Relaxed structures: Pm-3m FeRh(110) on C2/m SrBi2O4(100)

2 cells of FeRh(110) on 1 of SrBi2O4(100), with [1-10] along [010]; the film is strained by +2.8% and +1.1% in the plane and −2.1% along its normal. The learned potential PET-MAD placed the film on the substrate, for up to three pairs of terminations. DFT then relaxed up to 6 Å on each side of the interface, with the rest of the substrate held and the rest of the film rigid, and the same atoms of each slab alone.

The interface (8 Bi, 12 Fe, 16 O, 12 Rh and 4 Sr atoms), relaxed in r2SCAN+rVV10:
52
Lattice="4.3374 0 0 0 6.0357 0 0 0 43.2" pbc="T T F"
Bi 2.169 3.102 7.07
O 0.003 3.734 7.368
O 2.171 5.21 7.414
Bi 4.337 5.894 7.495
O 2.171 2.382 8.964
O 0.001 5.843 9.509
Sr 0.001 3.428 10.128
Sr 2.17 0.557 10.65
O 2.169 4.189 11.278
O 0 1.597 11.818
Bi 2.169 4.112 13.293
O 2.169 0.244 13.445
O 0 4.797 13.439
Bi 0 0.891 13.732
Bi 0 3.786 16.621
O 2.169 4.433 16.907
O 0 5.916 16.914
Bi 2.169 0.565 17.06
O 0 3.08 18.535
O 2.169 0.445 19.059
Sr 2.168 4.103 19.701
Sr 0 1.212 20.214
O 4.337 4.883 21.023
O 2.169 2.2 21.246
O 4.337 1.105 22.955
Bi 0 4.978 23.092
Bi 2.169 1.847 23.249
O 2.169 5.678 23.547
Fe 2.169 5.604 25.616
Rh 0 1.141 25.902
Fe 2.169 2.634 25.889
Rh 0.001 4.125 25.902
Fe 4.335 5.655 27.85
Rh 2.166 1.091 27.892
Fe 4.335 2.62 27.872
Rh 2.166 4.166 27.896
Fe 2.166 2.627 29.949
Rh 4.335 1.116 29.973
Rh 4.335 4.14 29.972
Fe 2.166 5.644 29.97
Rh 2.171 1.119 32.045
Fe 0.003 2.627 32.045
Rh 2.171 4.136 32.045
Fe 0.003 5.645 32.045
Rh 0.003 1.119 34.11
Fe 2.171 2.627 34.11
Rh 0.003 4.136 34.11
Fe 2.171 5.645 34.11
Rh 2.171 1.119 36.175
Fe 0.003 2.627 36.175
Rh 2.171 4.136 36.175
Fe 0.003 5.645 36.175

The slab of C2/m SrBi2O4(100) alone (8 Bi, 16 O and 4 Sr atoms), relaxed in r2SCAN+rVV10:
28
Lattice="4.3374 0 0 0 6.0357 0 0 0 30.24" pbc="T T F"
Bi 2.169 3.102 7.015
O 0.003 3.734 7.313
O 2.171 5.21 7.359
Bi 4.337 5.894 7.441
O 2.171 2.382 8.91
O 0.001 5.843 9.454
Sr 0.001 3.428 10.074
Sr 2.17 0.557 10.595
O 2.169 4.189 11.224
O 0 1.597 11.763
Bi 2.169 4.112 13.238
O 2.169 0.244 13.391
O 0 4.797 13.385
Bi 0 0.891 13.677
Bi 0 3.786 16.566
O 2.169 4.433 16.853
O 0 5.916 16.859
Bi 2.169 0.565 17.005
O 0 3.08 18.48
O 2.168 0.498 19.016
Sr 2.168 4.121 19.634
Sr 4.337 1.251 20.174
O 4.337 4.867 20.77
O 2.168 2.308 21.361
Bi 4.337 4.806 22.775
O 4.337 0.933 22.912
O 2.168 5.487 22.862
Bi 2.168 1.549 23.239

The strained slab of Pm-3m FeRh(110) alone (12 Fe and 12 Rh atoms), relaxed in r2SCAN+rVV10:
24
Lattice="4.3374 0 0 0 6.0357 0 0 0 24" pbc="T T F"
Fe 2.154 2.627 6.758
Fe 2.154 5.645 6.758
Rh 4.32 1.118 6.911
Rh 4.32 4.136 6.911
Rh 2.159 1.118 8.877
Fe 4.328 2.627 8.85
Rh 2.159 4.136 8.877
Fe 4.328 5.645 8.85
Rh 4.329 1.118 10.957
Fe 2.161 2.627 10.952
Rh 4.329 4.136 10.957
Fe 2.161 5.645 10.952
Rh 2.159 1.118 13.033
Fe 4.328 2.627 13.033
Rh 2.159 4.136 13.033
Fe 4.328 5.645 13.033
Rh 4.328 1.118 15.098
Fe 2.159 2.627 15.098
Rh 4.328 4.136 15.098
Fe 2.159 5.645 15.098
Rh 2.159 1.118 17.163
Fe 4.328 2.627 17.163
Rh 2.159 4.136 17.163
Fe 4.328 5.645 17.163
